Relaxed surfaces of GaMo3Si5 (P3221)

Miller indices refer to the conventional cell with roughly a = 8.1 Å, c = 6.5 Å. A slab's termination, or an adsorbate's site, needn't be the most stable one. Unless it was free, the lattice is the bulk crystal's, which may come from another functional.

A (0001) slab (6 Ga, 18 Mo and 30 Si atoms), relaxed in r2SCAN:
54
Lattice="8.057 0 0 -4.0285 6.9775 0 0 0 25.5509" pbc="T T F"
Ga 3.995 0.026 7.138
Si 2.739 2.248 7.303
Si -0.032 2.372 7.326
Si -1.325 4.634 7.304
Si 3.982 4.695 7.343
Si 2.701 6.959 7.326
Mo 1.363 4.638 7.392
Mo 5.406 2.39 7.474
Mo -2.772 6.968 7.473
Si 0.696 5.86 9.438
Si 6.012 1.126 9.499
Si 0.678 1.217 9.502
Mo -0.688 3.5 9.519
Ga 2.012 3.452 9.497
Si 4.699 3.558 9.515
Si -2.027 5.764 9.487
Mo 3.379 1.136 9.562
Mo 3.357 5.839 9.568
Mo -0.663 5.832 11.642
Si 4.742 1.147 11.698
Mo 7.401 1.13 11.696
Si 2.003 1.19 11.683
Si 0.678 3.44 11.674
Mo 3.333 3.483 11.739
Ga 6.024 3.502 11.695
Si -3.335 5.784 11.692
Si 1.965 5.837 11.678
Mo 1.349 4.628 13.812
Si 6.677 0.004 13.859
Si 0.029 2.33 13.868
Si 2.641 2.307 13.877
Mo 5.382 2.342 13.909
Si 4.072 4.62 13.873
Si -1.378 4.681 13.853
Mo -2.722 6.975 13.855
Ga 0.021 6.968 13.856
Si 0.715 1.196 16.049
Mo 3.375 1.154 16.031
Mo -0.706 3.494 15.988
Si 0.731 5.848 16.035
Mo 3.378 5.827 15.983
Si 6.006 1.127 16.064
Ga 1.983 3.469 16.054
Si 4.726 3.533 16.113
Si -2.031 5.77 16.052
Mo 7.42 1.084 18.078
Mo -0.633 5.877 18.077
Si 2.07 1.158 18.225
Si 4.676 1.169 18.247
Si 0.578 3.496 18.248
Mo 3.336 3.499 18.159
Si 2.075 5.796 18.208
Si 4.676 5.818 18.224
Ga -1.974 3.473 18.413

A (0001) slab with H added as an adsorbate (6 Ga, 1 H, 18 Mo and 30 Si atoms), relaxed in r2SCAN with the first 27 atoms held:
55
Lattice="8.057 0 0 -4.0285 6.9775 0 0 0 25.5509" pbc="T T F"
Ga 3.995 0.026 5.888
Si 2.739 2.248 6.053
Si -0.032 2.372 6.076
Si -1.325 4.634 6.054
Mo 1.363 4.638 6.142
Si 3.982 4.695 6.093
Si 2.701 6.959 6.076
Mo 5.406 2.39 6.224
Mo -2.772 6.968 6.223
Si 6.012 1.126 8.249
Ga 2.012 3.452 8.247
Si -2.027 5.764 8.237
Si 0.696 5.86 8.188
Mo 3.379 1.136 8.312
Si 0.678 1.217 8.252
Mo -0.688 3.5 8.269
Si 4.699 3.558 8.265
Mo 3.357 5.839 8.318
Si 4.742 1.147 10.448
Mo 7.401 1.13 10.446
Si 2.003 1.19 10.433
Si 0.678 3.44 10.424
Ga 6.024 3.502 10.445
Si -3.335 5.784 10.442
Mo -0.663 5.832 10.392
Si 1.965 5.837 10.428
Mo 3.333 3.483 10.489
Mo 1.307 0 12.601
Si 6.673 0.01 12.61
Si 0.024 2.332 12.624
Si 2.635 2.305 12.619
Mo 1.341 4.631 12.562
Si 4.071 4.622 12.618
Si -1.375 4.68 12.607
Ga 0.019 6.968 12.605
Mo 5.381 2.343 12.662
Mo 3.379 5.833 14.719
Si 6.007 1.124 14.829
Si 0.688 1.188 14.807
Mo 3.359 1.154 14.77
Mo -0.707 3.492 14.762
Ga 1.999 3.463 14.781
Si 4.722 3.535 14.846
Si -2.037 5.771 14.798
Si 0.73 5.849 14.788
Mo -0.643 5.868 16.83
Mo 7.399 1.117 16.876
Mo 3.353 3.511 16.901
Si 2.051 1.172 16.975
Si 4.611 1.178 16.998
Si 0.686 3.623 16.958
Si 2.09 5.838 16.97
Si 4.675 5.851 16.967
Ga -1.976 3.508 17.187
H -1.026 2.194 18.294

A (0001) slab with H added as an adsorbate (6 Ga, 1 H, 18 Mo and 30 Si atoms), relaxed in r2SCAN with the first 27 atoms held:
55
Lattice="8.057 0 0 -4.0285 6.9775 0 0 0 25.5509" pbc="T T F"
Ga 3.995 0.026 5.888
Si 2.739 2.248 6.053
Si -0.032 2.372 6.076
Si -1.325 4.634 6.054
Mo 1.363 4.638 6.142
Si 3.982 4.695 6.093
Si 2.701 6.959 6.076
Mo 5.406 2.39 6.224
Mo -2.772 6.968 6.223
Si 6.012 1.126 8.249
Ga 2.012 3.452 8.247
Si -2.027 5.764 8.237
Si 0.696 5.86 8.188
Mo 3.379 1.136 8.312
Si 0.678 1.217 8.252
Mo -0.688 3.5 8.269
Si 4.699 3.558 8.265
Mo 3.357 5.839 8.318
Si 4.742 1.147 10.448
Mo 7.401 1.13 10.446
Si 2.003 1.19 10.433
Si 0.678 3.44 10.424
Ga 6.024 3.502 10.445
Si -3.335 5.784 10.442
Mo -0.663 5.832 10.392
Si 1.965 5.837 10.428
Mo 3.333 3.483 10.489
Si 6.671 0.005 12.603
Si 0.024 2.333 12.613
Si 2.644 2.307 12.63
Mo 1.35 4.631 12.56
Si 4.069 4.62 12.622
Si -1.382 4.686 12.604
Mo -2.725 6.976 12.607
Ga 0.014 6.973 12.615
Mo 5.374 2.345 12.662
Mo -0.707 3.501 14.73
Mo 3.368 5.83 14.725
Si 6.016 1.131 14.801
Si 0.707 1.196 14.774
Mo 3.37 1.151 14.815
Ga 1.98 3.467 14.794
Si -2.033 5.768 14.81
Si 0.721 5.847 14.788
Si 4.729 3.535 14.865
Mo -0.611 1.092 16.819
Mo -0.639 5.902 16.842
Mo 3.327 3.502 16.9
Si 2.03 1.234 16.989
Si 4.767 1.254 16.976
Si 0.585 3.559 16.987
Si 2.074 5.818 16.966
Si 4.629 5.806 16.975
Ga -1.96 3.522 17.191
H 2.843 0.172 18.095
